Relaxed crystal structures

TiRuO4 (Cmmm), relaxed in r2SCAN:
{"group": "Cmmm", "cell": {"a": 6.457, "b": 6.427, "c": 3.051}, "sites": [["Ti", "2a", 0, 0, 0], ["Ru", "2c", 0.5, 0, 0.5], ["O", "4g", 0.3041, 0, 0], ["O", "4j", 0, 0.1941, 0.5]]}

PdRhO4 (P2/m), relaxed in r2SCAN:
{"group": "P2/m", "cell": {"a": 4.401, "b": 3.089, "c": 4.595, "beta": 90.47}, "sites": [["Pd", "1a", 0, 0, 0], ["Rh", "1h", 0.5, 0.5, 0.5], ["O", "2m", 0.2724, 0, 0.6558], ["O", "2n", 0.2386, 0.5, 0.1574]]}

PdRuO4 (P2/m), relaxed in r2SCAN:
{"group": "P2/m", "cell": {"a": 4.467, "b": 3.107, "c": 4.572, "beta": 90.19}, "sites": [["Pd", "1a", 0, 0, 0], ["Ru", "1h", 0.5, 0.5, 0.5], ["O", "2m", 0.2942, 0, 0.671], ["O", "2n", 0.2258, 0.5, 0.1712]]}

Ti2RuO6 (Pmma), relaxed in r2SCAN:
{"group": "Pmma", "cell": {"a": 6.462, "b": 3.001, "c": 19.428}, "sites": [["Ru", "2e", 0.25, 0, 0.0833], ["Ru", "2f", 0.25, 0.5, 0.9178], ["Ti", "2f", 0.25, 0.5, 0.2514], ["Ti", "2e", 0.25, 0, 0.4183], ["Ti", "2f", 0.25, 0.5, 0.5845], ["Ti", "2e", 0.25, 0, 0.7511], ["O", "2e", 0.25, 0, 0.984], ["O", "2e", 0.25, 0, 0.1848], ["O", "2e", 0.25, 0, 0.3146], ["O", "2e", 0.25, 0, 0.5178], ["O", "2e", 0.25, 0, 0.6477], ["O", "2e", 0.25, 0, 0.8508], ["O", "4j", 0.05, 0.5, 0.0831], ["O", "4j", 0.0549, 0.5, 0.4165], ["O", "4j", 0.0551, 0.5, 0.7502]]}

Ti2Ru3O10 (Cmmm), relaxed in r2SCAN:
{"group": "Cmmm", "cell": {"a": 32.179, "b": 6.42, "c": 3.045}, "sites": [["Ru", "2a", 0, 0, 0], ["Ru", "2c", 0.5, 0, 0.5], ["Ru", "4h", 0.0996, 0, 0.5], ["Ru", "4g", 0.4008, 0, 0], ["Ti", "4g", 0.1999, 0, 0], ["Ti", "4h", 0.2998, 0, 0.5], ["O", "4g", 0.0602, 0, 0], ["O", "4g", 0.1393, 0, 0], ["O", "4g", 0.2615, 0, 0], ["O", "4g", 0.3393, 0, 0], ["O", "4g", 0.4606, 0, 0], ["O", "4j", 0, 0.1978, 0.5], ["O", "8q", 0.1998, 0.1946, 0.5], ["O", "8q", 0.4005, 0.198, 0.5]]}

SnIr2O6 (Pmma), relaxed in r2SCAN:
{"group": "Pmma", "cell": {"a": 6.47, "b": 3.176, "c": 19.445}, "sites": [["Sn", "2e", 0.25, 0, 0.0871], ["Sn", "2f", 0.25, 0.5, 0.9133], ["Ir", "2f", 0.25, 0.5, 0.2567], ["Ir", "2e", 0.25, 0, 0.4188], ["Ir", "2f", 0.25, 0.5, 0.581], ["Ir", "2e", 0.25, 0, 0.7433], ["O", "2e", 0.25, 0, 0.9811], ["O", "2e", 0.25, 0, 0.1936], ["O", "2e", 0.25, 0, 0.3187], ["O", "2e", 0.25, 0, 0.5189], ["O", "2e", 0.25, 0, 0.643], ["O", "2e", 0.25, 0, 0.8461], ["O", "4j", 0.0567, 0.5, 0.0872], ["O", "4j", 0.0586, 0.5, 0.4188], ["O", "4j", 0.0576, 0.5, 0.744]]}

Sn4Ir3O14 (Cmmm), relaxed in r2SCAN:
{"group": "Cmmm", "cell": {"a": 45.985, "b": 6.562, "c": 3.186}, "sites": [["Ir", "2a", 0, 0, 0], ["Ir", "2c", 0.5, 0, 0.5], ["Ir", "4h", 0.0683, 0, 0.5], ["Ir", "4g", 0.4317, 0, 0], ["Sn", "4g", 0.1399, 0, 0], ["Sn", "4h", 0.2133, 0, 0.5], ["Sn", "4g", 0.2866, 0, 0], ["Sn", "4h", 0.36, 0, 0.5], ["O", "4g", 0.0422, 0, 0], ["O", "4g", 0.0949, 0, 0], ["O", "4g", 0.1847, 0, 0], ["O", "4g", 0.2419, 0, 0], ["O", "4g", 0.3314, 0, 0], ["O", "4g", 0.3884, 0, 0], ["O", "4g", 0.474, 0, 0], ["O", "4j", 0, 0.1913, 0.5], ["O", "8q", 0.1399, 0.1938, 0.5], ["O", "8q", 0.2867, 0.1939, 0.5], ["O", "8q", 0.4314, 0.1925, 0.5]]}

Sn4Os3O14 (Cmmm), relaxed in r2SCAN:
{"group": "Cmmm", "cell": {"a": 46.002, "b": 6.561, "c": 3.2}, "sites": [["Os", "2a", 0, 0, 0], ["Os", "2c", 0.5, 0, 0.5], ["Os", "4h", 0.0689, 0, 0.5], ["Os", "4g", 0.4316, 0, 0], ["Sn", "4g", 0.14, 0, 0], ["Sn", "4h", 0.2133, 0, 0.5], ["Sn", "4g", 0.2865, 0, 0], ["Sn", "4h", 0.3596, 0, 0.5], ["O", "4g", 0.0422, 0, 0], ["O", "4g", 0.0953, 0, 0], ["O", "4g", 0.1848, 0, 0], ["O", "4g", 0.2418, 0, 0], ["O", "4g", 0.3313, 0, 0], ["O", "4g", 0.3884, 0, 0], ["O", "4g", 0.4735, 0, 0], ["O", "4j", 0, 0.1949, 0.5], ["O", "8q", 0.1402, 0.1942, 0.5], ["O", "8q", 0.2866, 0.1937, 0.5], ["O", "8q", 0.4312, 0.1951, 0.5]]}

OsO2 (P42/mnm), no spin, relaxed in r2SCAN:
{"group": "P4_2/mnm", "cell": {"a": 4.466, "c": 3.194}, "sites": [["Os", "2a", 0, 0, 0], ["O", "4f", 0.3081, 0.3081, 0]]}

Sn4Os3O14 (Pmn21), relaxed in r2SCAN:
{"group": "Pmn2_1", "cell": {"a": 3.201, "b": 32.295, "c": 4.656}, "sites": [["Os", "2a", 0, 0.0333, 0], ["Os", "2a", 0, 0.9003, 0.001], ["Os", "2a", 0, 0.1661, -0.0052], ["Sn", "2a", 0, 0.7617, 0.0017], ["Sn", "2a", 0, 0.313, -0.0002], ["Sn", "2a", 0, 0.6122, 0.0002], ["Sn", "2a", 0, 0.4626, 0], ["O", "2a", 0, 0.0731, 0.3163], ["O", "2a", 0, 0.9934, 0.6843], ["O", "2a", 0, 0.9401, 0.3162], ["O", "2a", 0, 0.86, 0.6848], ["O", "2a", 0, 0.2091, 0.303], ["O", "2a", 0, 0.1262, 0.6859], ["O", "2a", 0, 0.8066, 0.3189], ["O", "2a", 0, 0.7159, 0.6963], ["O", "2a", 0, 0.3593, 0.3017], ["O", "2a", 0, 0.2669, 0.696], ["O", "2a", 0, 0.6586, 0.3015], ["O", "2a", 0, 0.5658, 0.6991], ["O", "2a", 0, 0.5091, 0.3007], ["O", "2a", 0, 0.4161, 0.6993]]}

Sn4Os3O14 (Pnnm), relaxed in r2SCAN:
{"group": "Pnnm", "cell": {"a": 4.649, "b": 32.409, "c": 3.209}, "sites": [["Os", "2a", 0, 0, 0], ["Os", "4g", 0.0045, 0.4334, 0], ["Sn", "4g", -0.0022, 0.1384, 0], ["Sn", "4g", -0.0005, 0.2872, 0], ["O", "4g", 0.3149, 0.0408, 0], ["O", "4g", 0.6819, 0.0937, 0], ["O", "4g", 0.3036, 0.1841, 0], ["O", "4g", 0.6968, 0.2413, 0], ["O", "4g", 0.3043, 0.333, 0], ["O", "4g", 0.6974, 0.3904, 0], ["O", "4g", 0.3142, 0.4737, 0]]}
